Relaxed structures: R-3c AlF3(0001) on R-3 Y6WO12(10-11)

4 cells of AlF3(0001) on 2 of Y6WO12(10-11), with [1-100] along [10-1-2]; the film is strained by +1.5% and +0.7% in the plane and −0.7% along its normal. The learned potential PET-MAD placed the film on the substrate, for up to three pairs of terminations. DFT then relaxed up to 6 Å on each side of the interface, with the rest of the substrate held and the rest of the film rigid, and the same atoms of each slab alone.

The interface (36 Al, 108 F, 72 O, 6 W and 36 Y atoms), relaxed in r2SCAN+rVV10:
258
Lattice="5.4516 6.3453 0 -7.3853 6.3453 0 0 0 51.84" pbc="T T F"
O -3.039 7.253 6.518
O 3.379 7.253 6.518
O 0.567 2.704 6.633
O -0.4 9.049 6.633
Y -4.775 8.245 6.903
Y 1.644 8.245 6.903
O -3.413 4.144 7.381
O 3.005 4.144 7.381
Y 0.797 4.567 7.551
Y -0.17 10.912 7.551
O -6.019 6.656 7.828
O 0.4 6.656 7.828
Y -0.657 1.414 7.975
Y -1.624 7.759 7.975
O -0.98 3.817 8.744
O -1.947 10.162 8.744
O -4.101 8.564 9.066
O 2.318 8.564 9.066
W -2.797 4.142 9.171
W -3.764 10.488 9.171
O -2.63 6.002 9.347
O 3.789 6.002 9.347
O -4.756 4.468 9.617
O 1.663 4.468 9.617
O 0.281 1.538 10.143
Y -5.184 6.79 10.05
Y 1.234 6.79 10.05
O -0.686 7.883 10.143
O -2.321 3.985 11.028
O -3.288 10.331 11.028
Y 0.053 3.515 11.081
Y -0.914 9.86 11.081
Y -1.908 6.523 11.558
Y 4.51 6.523 11.558
O -6.323 5.676 11.68
O 0.095 5.676 11.68
O -4.012 7.173 11.825
O 2.406 7.173 11.825
O -0.822 2.142 12.677
O -1.789 8.487 12.677
O 1.489 3.639 12.822
O 0.522 9.984 12.822
Y -2.926 2.792 12.943
Y -3.892 9.137 12.943
Y -4.873 5.776 13.414
Y 1.546 5.776 13.414
O -2.496 5.354 13.526
O 3.923 5.354 13.526
O -5.144 7.761 14.27
O 1.274 7.761 14.27
Y 0.318 2.59 14.479
Y -0.649 8.935 14.479
O -0.076 4.934 14.913
O -1.043 11.28 14.913
O -2.151 3.307 15.174
O -3.118 9.653 15.174
W -1.934 5.22 15.373
W 4.485 5.22 15.373
O -0.749 0.787 15.573
O -1.716 7.132 15.573
O -3.792 5.506 15.833
O 2.627 5.506 15.833
Y -4.185 7.85 16.267
Y 2.234 7.85 16.267
O 1.277 2.679 16.477
O 0.31 9.024 16.477
O -1.371 5.086 17.22
O -2.338 11.431 17.22
Y -5.413 4.664 17.332
Y 1.006 4.664 17.332
Y 0.025 1.303 17.803
Y -0.942 7.648 17.803
O -5.356 6.801 17.924
O 1.062 6.801 17.924
O -2.078 1.953 18.07
O -3.045 8.298 18.07
O 0.145 3.267 18.921
O -0.822 9.612 18.921
O -3.965 4.747 19.065
O 2.46 4.765 19.082
Y -1.967 3.911 19.199
Y -2.939 10.238 19.184
Y -3.903 6.878 19.638
O -1.523 6.442 19.732
O 4.895 6.48 19.699
Y 2.486 6.927 19.679
O -4.184 8.871 20.547
O 2.236 8.928 20.619
Y 1.259 3.668 20.735
Y 0.281 10.059 20.785
O -5.601 6.026 20.974
O 0.916 6.01 21.111
O -1.079 4.37 21.373
O -2.214 10.82 21.439
W 0.016 0.02 21.462
W -1.034 6.309 21.598
O -0.913 8.224 21.736
O 0.331 1.813 21.851
O 3.586 6.689 21.912
O -2.849 6.38 22.019
Y -3.25 8.956 22.535
Y -2.229 2.817 22.641
O 2.062 3.745 22.901
O 0.974 10.084 22.893
Y 1.908 5.876 23.176
O -0.321 6.324 23.352
O -6.539 6.104 23.594
Y -4.067 5.65 23.949
O -4.243 7.738 23.916
F -2.244 4.515 24.088
Y -0.124 8.519 24.056
O -1.915 9.71 24.114
Y 1.137 2.127 24.218
O 2.002 7.851 24.164
O -0.987 2.089 24.298
F 3.762 5.554 24.311
Al -2.037 11.345 24.547
Al 3.204 8.125 25.461
F 0.505 9.853 25.971
F 0.486 3.584 26.075
F -3.441 6.149 26.148
F -0.643 7.701 26.147
F -5.597 7.315 26.212
F -1.93 11.343 26.288
F 2.847 4.74 26.428
F -1.947 3.248 26.468
F 4.137 7.026 26.478
F 1.849 7.774 26.615
Al 0.389 8.578 27.282
Al -0.561 3.801 27.419
Al 4.022 5.477 27.408
Al -4.345 6.968 27.38
F -3.023 7.87 28.147
F -0.954 9.328 28.248
F 0.667 4.712 28.313
F -0.439 2.369 28.403
F -1.807 4.678 28.378
F -4.297 5.554 28.427
F 1.56 9.456 28.369
F -3.254 10.349 28.419
F 2.788 6.206 28.515
F 0.358 7.186 28.472
F -5.454 7.785 28.541
F -2.034 12.535 28.468
Al -3.293 4.396 29.428
Al 1.279 6.001 29.436
Al -2.382 9.138 29.357
Al 0.43 1.198 29.486
F -2.358 3.213 30.432
F -1.527 7.933 30.382
F -3.848 8.959 30.435
F -1.788 10.47 30.438
F -1.04 1.024 30.493
F 0.943 2.576 30.506
F -4.725 4.194 30.495
F 2.148 4.784 30.46
F -2.736 5.749 30.466
F -0.178 5.764 30.48
F -6.049 6.401 30.518
F 1.83 7.337 30.509
Al 2.236 3.328 31.503
Al -1.457 6.501 31.503
Al 3.116 8.087 31.503
Al -0.577 11.26 31.503
F -1.069 2.494 32.533
F 0.95 4.054 32.538
F 3.503 4.081 32.533
F -1.429 5.021 32.535
F -4.762 5.667 32.533
F 3.143 6.607 32.535
F -2.742 7.226 32.538
F -0.19 7.253 32.533
F -5.122 8.194 32.535
F 1.83 8.813 32.538
F -0.55 9.78 32.535
F -1.863 11.985 32.538
Al -0.518 3.857 33.568
Al 4.054 5.443 33.568
Al -4.211 7.029 33.568
Al 0.362 8.615 33.568
F 0.393 2.693 34.603
F -1.985 3.664 34.599
F 0.035 5.219 34.6
F 2.587 5.25 34.599
F -3.3 5.866 34.603
F -5.678 6.836 34.599
F 4.607 6.806 34.6
F 1.272 7.452 34.603
F -3.657 8.392 34.6
F -1.106 8.423 34.599
F 0.915 9.978 34.6
F -2.421 10.625 34.603
Al 0.419 1.213 35.633
Al -3.274 4.386 35.633
Al 1.298 5.972 35.633
Al -2.394 9.145 35.633
F -0.867 1.939 36.668
F 1.686 1.966 36.663
F -3.246 2.906 36.664
F 1.326 4.492 36.664
F -4.56 5.111 36.668
F -2.007 5.138 36.663
F -6.939 6.078 36.664
F 0.012 6.698 36.668
F 2.565 6.725 36.663
F -2.367 7.665 36.664
F -3.68 9.87 36.668
F -1.127 9.897 36.663
Al 2.237 3.328 37.697
Al -1.456 6.5 37.697
Al 3.117 8.087 37.697
Al -0.576 11.259 37.697
F -1.796 3.116 38.715
F -0.556 5.337 38.734
F -5.488 6.289 38.715
F 4.043 6.91 38.721
F -4.249 8.509 38.734
F 0.35 10.083 38.721
F 0.777 3.163 38.755
F 2.815 4.688 38.752
F -2.915 6.335 38.755
F -0.878 7.861 38.752
F 1.671 7.867 38.761
F -2.022 11.04 38.761
Al -0.547 3.86 39.779
Al 4.091 5.448 39.776
Al -4.239 7.032 39.779
Al 0.399 8.62 39.776
F -0.565 2.353 40.757
F -1.826 4.6 40.8
F 0.675 4.656 40.84
F -4.257 5.525 40.757
F 2.803 6.211 40.795
F -5.519 7.773 40.8
F -3.018 7.829 40.84
F -0.889 9.384 40.795
F 1.65 9.374 40.829
F -2.043 12.547 40.829
F 0.345 7.13 40.857
F -3.348 10.302 40.857
Al 1.37 5.986 41.781
Al -2.323 9.158 41.781
Al 0.424 1.303 41.87
Al -3.269 4.476 41.87
F 0.754 2.552 42.931
F -2.353 3.256 42.925
F -2.939 5.724 42.931
F -6.046 6.429 42.925
F 4.328 7.191 42.882
F 1.657 7.473 42.855
F 0.635 10.364 42.882
F -2.036 10.646 42.855
F 1.856 5.066 43.072
F -1.837 8.238 43.072
Al 3.073 8.06 43.661
Al -0.62 11.232 43.661
F 3.04 8.016 45.287
F -0.652 11.189 45.287

The strained slab of R-3c AlF3(0001) alone (36 Al and 108 F atoms), relaxed in r2SCAN+rVV10:
144
Lattice="5.4516 6.3453 0 -7.3853 6.3453 0 0 0 34.56" pbc="T T F"
F 3.05 8.116 6.573
F -0.377 10.84 6.792
Al 3.11 8.019 8.182
Al -0.51 10.729 8.408
F -3.346 7.177 8.728
F -0.759 8.863 8.778
F -0.17 5.018 8.855
F 4.081 6.807 8.887
F -1.686 3.052 8.973
F 1.612 7.821 8.992
F -2.118 10.956 9.021
F 2.7 4.631 9.116
F -5.558 6.032 9.103
F -4.47 3.886 9.233
Al 3.932 5.32 10.015
Al -0.542 3.998 10.088
Al -4.259 6.899 10.063
Al 0.426 8.657 10.094
F -0.383 2.419 10.93
F 5.239 6.216 11.031
F 0.336 7.119 11.014
F -5.522 7.751 10.96
F -1.853 4.609 11.066
F -4.155 5.506 11.141
F 2.756 6.226 11.109
F -3.009 7.774 11.123
F 0.735 4.589 11.179
F 1.703 9.231 11.245
F -0.865 9.36 11.159
F -3.293 10.304 11.171
Al 0.41 1.203 12.059
Al 1.304 5.993 12.12
Al -2.397 9.122 12.141
Al -3.257 4.353 12.185
F -1.048 1.074 13.113
F 1.007 2.549 13.118
F -6.063 6.37 13.094
F -2.303 3.244 13.199
F -4.714 4.18 13.201
F 2.206 4.825 13.177
F -2.709 5.743 13.173
F -0.164 5.808 13.156
F 1.844 7.352 13.175
F -1.474 7.971 13.168
F -3.847 8.934 13.205
F -1.828 10.492 13.189
Al 2.244 3.335 14.201
Al -1.449 6.508 14.201
Al 3.123 8.094 14.201
Al -0.57 11.267 14.201
F -1.062 2.501 15.231
F 0.958 4.061 15.236
F 3.511 4.088 15.231
F -1.422 5.028 15.232
F -4.754 5.674 15.231
F 3.15 6.614 15.232
F -2.735 7.233 15.236
F -0.182 7.26 15.231
F -5.114 8.2 15.232
F 1.837 8.819 15.236
F -0.542 9.787 15.232
F -1.855 11.992 15.236
Al -0.51 3.863 16.266
Al 4.062 5.45 16.266
Al -4.203 7.036 16.266
Al 0.369 8.622 16.266
F 0.4 2.7 17.301
F -1.978 3.67 17.297
F 0.043 5.226 17.297
F 2.594 5.257 17.297
F -3.293 5.873 17.301
F -5.67 6.843 17.297
F 4.615 6.812 17.297
F 1.28 7.459 17.301
F -3.65 8.399 17.297
F -1.098 8.429 17.297
F 0.922 9.985 17.297
F -2.413 10.632 17.301
Al 0.426 1.22 18.331
Al -3.266 4.392 18.331
Al 1.306 5.979 18.331
Al -2.387 9.151 18.331
F -0.86 1.945 19.366
F 1.693 1.972 19.361
F -3.239 2.913 19.362
F 1.333 4.499 19.362
F -4.552 5.118 19.366
F -1.999 5.145 19.361
F -6.932 6.085 19.362
F 0.02 6.704 19.366
F 2.573 6.731 19.361
F -2.359 7.671 19.362
F -3.673 9.877 19.366
F -1.12 9.904 19.361
Al 2.244 3.334 20.395
Al -1.448 6.507 20.395
Al 3.124 8.093 20.395
Al -0.569 11.266 20.395
F -1.788 3.123 21.413
F 2.823 4.695 21.45
F -0.548 5.343 21.432
F -5.481 6.296 21.413
F 4.051 6.917 21.419
F -0.87 7.867 21.45
F -4.241 8.516 21.432
F 0.358 10.09 21.419
F 0.785 3.17 21.453
F -2.908 6.342 21.453
F 1.678 7.874 21.459
F -2.015 11.047 21.459
Al -0.539 3.867 22.477
Al 4.099 5.455 22.474
Al -4.232 7.039 22.477
Al 0.406 8.627 22.474
F -0.557 2.359 23.455
F -1.819 4.607 23.498
F 0.682 4.663 23.537
F -4.25 5.532 23.455
F 2.811 6.218 23.493
F -5.512 7.779 23.498
F -3.011 7.835 23.537
F -0.882 9.39 23.493
F 1.657 9.381 23.526
F -2.035 12.554 23.526
F 0.352 7.136 23.555
F -3.34 10.309 23.555
Al 1.377 5.992 24.479
Al -2.315 9.165 24.479
Al 0.432 1.31 24.568
Al -3.261 4.483 24.568
F 0.761 2.558 25.628
F -2.346 3.263 25.623
F -2.932 5.731 25.628
F -6.039 6.436 25.623
F 4.335 7.198 25.58
F 1.665 7.48 25.553
F 0.643 10.371 25.58
F -2.028 10.653 25.553
F 1.863 5.072 25.77
F -1.83 8.245 25.77
Al 3.08 8.066 26.359
Al -0.613 11.239 26.359
F 3.048 8.023 27.985
F -0.645 11.196 27.985

The interface (36 Al, 108 F, 72 O, 6 W and 36 Y atoms), relaxed in r2SCAN+rVV10:
258
Lattice="5.4516 6.3453 0 -7.3853 6.3453 0 0 0 53.76" pbc="T T F"
O -0.957 5.698 7.308
O -1.924 12.043 7.308
O -2.548 2.606 7.585
O -3.515 8.952 7.585
Y -2.742 6.558 7.686
Y 3.676 6.558 7.686
O -3.786 4.826 8.708
O 2.632 4.826 8.708
O -5.138 7.383 8.719
O 1.28 7.383 8.719
W -4.839 9.185 8.782
W 1.58 9.185 8.782
O 0.691 3.163 8.919
O -0.276 9.508 8.919
Y -6.251 5.489 9.13
Y 0.167 5.489 9.13
O -1.844 6.786 9.57
O 4.575 6.786 9.57
O -3.115 2.874 10.454
O -4.082 9.22 10.454
Y -0.77 2.377 10.557
Y -1.736 8.722 10.557
O -0.876 4.525 11.008
Y -2.921 5.376 10.957
Y 3.497 5.376 10.957
O -1.843 10.87 11.008
O -5.021 6.01 11.224
O 1.397 6.01 11.224
O -2.716 7.333 12.1
O 3.702 7.333 12.1
O 0.583 2.51 12.252
O -0.384 8.855 12.252
Y -4.832 7.923 12.367
Y 1.586 7.923 12.367
Y 0.579 4.65 12.83
Y -0.388 10.995 12.83
O -3.463 4.229 12.942
O 2.956 4.229 12.942
O -6.111 6.636 13.685
O 0.308 6.636 13.685
Y -0.649 1.464 13.894
Y -1.616 7.81 13.894
O -1.043 3.809 14.329
O -2.009 10.154 14.329
O -4.085 8.527 14.589
O 2.334 8.527 14.589
W -2.9 4.095 14.789
W 3.518 4.095 14.789
O -2.683 6.007 14.988
O 3.736 6.007 14.988
O -4.758 4.38 15.248
O 1.66 4.38 15.248
Y -5.152 6.725 15.683
Y 1.267 6.725 15.683
O 0.31 1.553 15.892
O -0.657 7.899 15.892
O -2.338 3.96 16.636
O -3.305 10.306 16.636
Y 0.039 3.539 16.748
Y -0.928 9.884 16.748
Y -1.908 6.523 17.219
Y 4.51 6.523 17.219
O -6.323 5.676 17.34
O 0.095 5.676 17.34
O -4.012 7.173 17.485
O 2.406 7.173 17.485
O -0.822 2.142 18.337
O -1.789 8.487 18.337
O 1.489 3.639 18.482
O 0.522 9.984 18.482
Y -2.926 2.792 18.604
Y -3.892 9.137 18.604
Y -4.873 5.776 19.075
Y 1.546 5.776 19.075
O -2.496 5.354 19.187
O 3.923 5.354 19.187
O -5.144 7.761 19.93
O 1.274 7.761 19.93
Y 0.318 2.588 20.138
Y -0.659 8.911 20.14
O -0.103 4.956 20.504
O -1.044 11.266 20.567
O -2.175 3.298 20.823
O -3.129 9.658 20.832
W -1.918 5.209 21.033
W 4.461 5.238 21.022
O -0.742 0.776 21.26
O -1.764 7.136 21.318
O -3.81 5.532 21.443
O 2.636 5.514 21.501
Y -4.186 7.882 21.935
Y 2.198 7.894 21.95
O 1.271 2.663 22.123
O 0.273 9.011 22.141
Y -5.423 4.704 22.809
O -1.349 4.98 22.827
O -2.296 11.38 22.866
Y 1.05 4.589 23.079
Y 0.011 1.362 23.545
Y -1.034 7.613 23.545
O -5.348 6.797 23.566
O 0.98 6.782 23.564
O -2.147 1.95 23.816
O -3.165 8.435 23.893
O -3.899 4.667 24.512
O 0.144 3.251 24.575
O 2.553 4.811 24.634
O -0.734 9.598 24.671
Y -2.858 10.427 24.806
Y -1.765 4.113 24.944
O -1.783 6.341 25.191
Y 2.371 6.869 25.196
Y -3.878 6.793 25.275
O 4.691 6.375 25.402
Al 0.513 10.199 25.716
F 1.828 9.035 26.029
F -5.6 5.479 26.099
Al 4.873 6.602 27.06
F -2.447 9.766 27.172
F -1.068 4.339 27.311
F -3.333 5.287 27.288
F 1.29 6.48 27.282
F -4.535 7.98 27.296
F 0.447 1.655 27.356
F 3.456 7.78 27.38
F 0.007 9.704 27.404
F 3.547 5.55 27.707
F -1.478 11.938 28.041
Al -2.113 5.049 28.479
Al -5.688 8.302 28.541
Al -1.329 10.133 28.478
Al 2.418 6.706 28.57
F -0.88 6.036 29.326
F -1.217 8.522 29.383
F 0.321 2.679 29.524
F -2.118 3.593 29.504
F 1.192 7.61 29.521
F -4.584 9.269 29.461
F -3.312 5.822 29.644
F -5.606 6.926 29.58
F -0.005 10.711 29.626
F 2.278 5.333 29.719
F 3.733 7.382 29.687
F -2.579 10.648 29.683
Al -0.331 7.364 30.482
Al -1.17 2.502 30.594
Al 3.334 4.172 30.645
Al -4.826 5.681 30.621
F -1.787 7.182 31.54
F -2.639 2.352 31.641
F -0.63 3.899 31.591
F -6.344 5.554 31.62
F 0.521 6.121 31.551
F 0.247 8.67 31.595
F -3.168 9.305 31.646
F -0.251 1.389 31.65
F 1.9 3.892 31.671
F -3.95 4.545 31.669
F 3.9 5.516 31.672
F -4.32 7.056 31.656
Al 0.626 4.66 32.666
Al 5.198 6.247 32.666
Al -3.067 7.833 32.666
Al 1.505 9.419 32.666
F 0.653 3.18 33.697
F -2.68 3.827 33.695
F -0.66 5.386 33.7
F 1.892 5.413 33.695
F -3.04 6.353 33.697
F -6.372 6.999 33.695
F 3.912 6.972 33.7
F 1.532 7.939 33.697
F -4.353 8.559 33.7
F -1.8 8.586 33.695
F 0.219 10.145 33.7
F -2.16 11.112 33.697
Al 1.564 2.016 34.73
Al -2.129 5.189 34.73
Al 2.444 6.775 34.73
Al -1.249 9.948 34.73
F 0.097 1.823 35.761
F 2.117 3.379 35.762
F -1.218 4.026 35.765
F -3.596 4.996 35.761
F 3.354 5.612 35.765
F -1.575 6.552 35.762
F 0.976 6.582 35.761
F -4.911 7.198 35.765
F 2.997 8.138 35.762
F -0.338 8.784 35.765
F -2.716 9.755 35.761
F -0.696 11.311 35.762
Al -1.192 2.545 36.795
Al 3.381 4.131 36.795
Al -4.884 5.718 36.795
Al -0.312 7.304 36.795
F -1.164 1.065 37.826
F -2.478 3.271 37.83
F 0.075 3.298 37.825
F -4.857 4.238 37.826
F 2.095 4.857 37.83
F -0.285 5.824 37.826
F -6.17 6.444 37.83
F -3.617 6.471 37.825
F -1.598 8.03 37.83
F 0.955 8.057 37.825
F -3.978 8.997 37.826
F -2.738 11.229 37.825
Al 0.626 4.66 38.859
Al 5.199 6.246 38.859
Al -3.066 7.833 38.859
Al 1.506 9.419 38.859
F 0.286 1.276 39.877
F 1.526 3.496 39.896
F -3.406 4.449 39.877
F -0.833 4.495 39.917
F 1.204 6.02 39.914
F 3.753 6.027 39.923
F -2.167 6.669 39.896
F -4.526 7.668 39.917
F 2.432 8.243 39.883
F -2.488 9.193 39.914
F 0.06 9.199 39.923
F -1.26 11.415 39.883
Al 1.536 2.019 40.941
Al -2.157 5.192 40.941
Al 2.481 6.78 40.938
Al -1.212 9.953 40.938
F -2.175 3.685 41.919
F -5.868 6.857 41.919
F 0.256 2.76 41.962
F 2.427 5.289 42.019
F -3.437 5.932 41.962
F -0.936 5.988 42.002
F 1.193 7.543 41.957
F 3.732 7.534 41.991
F -1.266 8.462 42.019
F -4.629 9.161 42.002
F -2.5 10.716 41.957
F 0.039 10.707 41.991
Al 3.452 4.145 42.943
Al -0.241 7.318 42.943
Al -1.187 2.635 43.032
Al -4.879 5.808 43.032
F 3.739 5.633 44.017
F 2.717 8.524 44.044
F 0.046 8.805 44.017
F -0.975 11.696 44.044
F -0.271 1.416 44.087
F -0.857 3.884 44.092
F -3.964 4.588 44.087
F -4.55 7.057 44.092
F 0.245 6.398 44.234
F -3.448 9.57 44.234
Al 5.155 6.219 44.823
Al 1.462 9.392 44.823
F 5.122 6.176 46.449
F 1.43 9.348 46.449

The interface (36 Al, 108 F, 72 O, 6 W and 36 Y atoms), relaxed in r2SCAN+rVV10:
258
Lattice="5.4516 6.3453 0 -7.3853 6.3453 0 0 0 51.2" pbc="T T F"
O -3.039 7.253 6.843
O 3.379 7.253 6.843
O 0.567 2.704 6.959
O -0.4 9.049 6.959
Y -4.775 8.245 7.229
Y 1.644 8.245 7.229
O -3.413 4.144 7.707
O 3.005 4.144 7.707
Y 0.797 4.567 7.876
Y -0.17 10.912 7.876
O -6.019 6.656 8.154
O 0.4 6.656 8.154
Y -0.657 1.414 8.3
Y -1.624 7.759 8.3
O -0.98 3.817 9.07
O -1.947 10.162 9.07
O -4.101 8.564 9.391
O 2.318 8.564 9.391
W -2.797 4.142 9.496
W -3.764 10.488 9.496
O -2.63 6.002 9.673
O 3.789 6.002 9.673
O -4.756 4.468 9.943
O 1.663 4.468 9.943
Y -5.184 6.79 10.376
Y 1.234 6.79 10.376
O 0.281 1.538 10.468
O -0.686 7.883 10.468
Y 0.053 3.515 11.406
O -2.321 3.985 11.354
Y -0.914 9.86 11.406
O -3.288 10.331 11.354
Y -1.908 6.523 11.884
Y 4.51 6.523 11.884
O -6.323 5.676 12.005
O 0.095 5.676 12.005
O -4.012 7.173 12.151
O 2.406 7.173 12.151
O -0.822 2.142 13.002
O -1.789 8.487 13.002
O 1.489 3.639 13.148
O 0.522 9.984 13.148
Y -2.926 2.792 13.269
Y -3.892 9.137 13.269
Y -4.873 5.776 13.74
Y 1.546 5.776 13.74
O -2.496 5.354 13.852
O 3.923 5.354 13.852
O -5.144 7.761 14.595
O 1.274 7.761 14.595
Y 0.318 2.59 14.805
Y -0.649 8.935 14.805
O -0.076 4.934 15.239
O -1.043 11.28 15.239
O -2.151 3.307 15.499
O -3.118 9.653 15.499
W -1.934 5.22 15.699
W 4.485 5.22 15.699
O -0.749 0.787 15.898
O -1.716 7.132 15.898
O -3.792 5.506 16.159
O 2.627 5.506 16.159
Y -4.185 7.85 16.593
Y 2.234 7.85 16.593
O 1.277 2.679 16.802
O 0.31 9.024 16.802
O -1.371 5.086 17.546
O -2.338 11.431 17.546
Y -5.413 4.664 17.658
Y 1.006 4.664 17.658
Y 0.025 1.303 18.129
Y -0.942 7.648 18.129
O -5.356 6.801 18.25
O 1.062 6.801 18.25
O -2.078 1.953 18.395
O -3.045 8.298 18.395
O 0.145 3.267 19.247
O -0.822 9.612 19.247
O 2.5 4.719 19.354
O -3.971 4.753 19.393
Y -1.972 3.923 19.513
Y -2.908 10.221 19.545
Y 2.512 6.885 19.937
O -1.692 6.428 20.039
O 4.92 6.374 20.046
Y -3.952 6.923 20.025
O 2.233 8.846 20.88
Y 1.333 3.744 21.022
O 0.698 5.999 20.975
O -4.114 8.916 21.042
Y 0.326 10.054 21.039
O -5.483 5.984 21.479
O -1.374 4.441 21.805
W -0.951 6.301 21.824
O -2.167 10.74 21.83
W 5.347 6.28 21.911
O 0.1 1.928 21.951
O -0.734 8.23 22.039
O 3.564 6.571 22.361
O -2.781 6.796 22.533
Y -2.31 2.616 22.878
O 2.108 3.848 23.148
O -4.231 3.722 23.15
Y -3.226 9.143 23.157
O 0.021 6.122 23.41
O -6.718 6.331 23.628
Y -4.427 5.859 23.715
Y 0.783 2.173 24.023
Y 0.061 8.33 24.115
Y 1.961 5.517 24.587
O 2.044 7.77 24.672
O -1.134 2.627 24.798
O -4.611 7.963 24.789
O -1.523 9.499 24.904
F -2.483 5.64 25.101
F 3.937 6.316 25.189
F -5.088 4.859 25.527
F 1.097 3.695 25.619
F -3.916 10.277 25.564
F -0.269 6.678 25.728
Al 3.411 7.9 25.841
Al -4.892 9.004 26.332
Al -0.992 10.416 26.311
Al -1.562 5.827 26.539
F 1.067 1.658 27.035
F -2.828 2.647 27.045
F 1.81 6.105 27
F -1.275 11.957 27.114
F 4.204 7.226 27.334
F -0.38 4.844 27.391
F -2.927 5.085 27.439
F -3.881 8.036 27.384
F 0.32 9.765 27.414
F -1.632 7.243 27.55
F -2.142 9.743 27.477
F 2.174 3.763 27.736
Al 0.231 0.557 28.277
Al -3.547 3.648 28.342
Al 1.207 5.159 28.357
Al -2.571 8.397 28.54
F 0.27 6.452 29.298
F -5.646 6.918 29.289
F -0.504 1.715 29.425
F -2.023 3.743 29.36
F -4.387 4.788 29.439
F 1.445 8.618 29.387
F -2.321 11.875 29.357
F 0.546 3.963 29.519
F 2.592 5.49 29.456
F -3.11 7.023 29.519
F -1.105 8.63 29.505
F -3.5 9.548 29.523
Al -0.711 3.14 30.468
Al 3.867 4.732 30.465
Al -4.416 6.277 30.471
Al 0.197 7.863 30.457
F -1.977 2.369 31.502
F 0.576 2.396 31.507
F 2.595 3.955 31.502
F -0.737 4.601 31.503
F -5.669 5.541 31.502
F -3.116 5.568 31.507
F 3.835 6.187 31.503
F -1.097 7.127 31.502
F 1.456 7.154 31.507
F -4.43 7.774 31.503
F 0.142 9.36 31.503
F -2.237 10.327 31.507
Al 2.044 2.593 32.536
Al -1.648 5.765 32.536
Al 2.924 7.352 32.536
Al -0.769 10.524 32.536
F -1.06 1.199 33.568
F 1.134 3.756 33.572
F -4.753 4.372 33.568
F -2.202 4.402 33.568
F -0.181 5.958 33.568
F 2.371 5.989 33.568
F -2.559 6.928 33.572
F -5.894 7.575 33.568
F 2.013 8.515 33.572
F -3.874 9.131 33.568
F -1.322 9.161 33.568
F -1.679 11.687 33.572
Al 0.228 0.477 34.602
Al -3.465 3.65 34.602
Al 1.107 5.236 34.602
Al -2.585 8.409 34.602
F 0.201 1.957 35.633
F -2.179 2.924 35.636
F -0.159 4.484 35.632
F 2.393 4.511 35.636
F -3.492 5.13 35.633
F -5.871 6.097 35.636
F 4.413 6.07 35.632
F 1.08 6.716 35.633
F -3.852 7.656 35.632
F -1.299 7.683 35.636
F 0.72 9.242 35.632
F -2.612 9.889 35.633
Al -0.711 3.122 36.666
Al 3.861 4.708 36.666
Al -4.403 6.294 36.666
Al 0.169 7.88 36.666
F -1.264 1.759 37.698
F 0.757 3.314 37.697
F -1.621 4.285 37.701
F -4.956 4.931 37.698
F 2.951 5.871 37.701
F -2.936 6.487 37.697
F -0.384 6.518 37.698
F -5.314 7.457 37.701
F 1.636 8.073 37.697
F -0.742 9.043 37.701
F -4.077 9.69 37.698
F -2.056 11.246 37.697
Al 2.041 2.58 38.748
Al -1.651 5.753 38.748
Al 2.924 7.353 38.721
Al -0.768 10.526 38.721
F 1.662 6.609 39.749
F 4.206 6.632 39.749
F -2.03 9.781 39.749
F 0.513 9.804 39.749
F 0.799 1.803 39.841
F -2.524 2.484 39.776
F 2.019 4.058 39.793
F -2.894 4.976 39.841
F -0.339 5.051 39.778
F -6.216 5.657 39.776
F -1.674 7.23 39.793
F -4.031 8.223 39.778
Al 0.173 0.385 40.827
Al -3.519 3.558 40.827
Al 1.147 5.269 40.807
Al -2.546 8.442 40.807
F 0.533 3.881 41.829
F -3.159 7.054 41.829
F 1.364 8.558 41.769
F -2.328 11.731 41.769
F -0.701 1.574 41.926
F -4.393 4.746 41.926
F 2.585 5.501 41.851
F 0.254 6.359 41.872
F -1.107 8.673 41.851
F -3.438 9.532 41.872
F -2.087 3.809 41.963
F -5.78 6.981 41.963
Al -0.702 3.109 42.732
Al -4.395 6.282 42.732
Al 3.655 4.575 42.971
Al -0.038 7.747 42.971
F 2.388 3.769 43.714
F -1.305 6.942 43.714
F 0.942 8.305 44.181
F -2.751 11.478 44.181
F -0.691 3.066 44.346
F -4.383 6.239 44.346
